Relaxed structures from a DFT study of BP (F-43m)

They can include metastable forms and reference structures, such as a clean host or a free molecule. Learned potentials proposed many of the starting structures, and made any amorphous part.

A crystal (1 B and 1 P atoms), relaxed in rev-vdW-DF2:
2
Lattice="0 2.2708 2.2708 2.2708 0 2.2708 2.2708 2.2708 0" pbc="T T T"
B 0 0 0
P 3.406 3.406 3.406

A crystal (BP), relaxed in rev-vdW-DF2:
{"group": "P6_3mc", "cell": {"a": 3.194, "c": 5.301}, "sites": [["B", "2b", "1/3", "2/3", 0.0005], ["P", "2b", "1/3", "2/3", 0.3745]]}
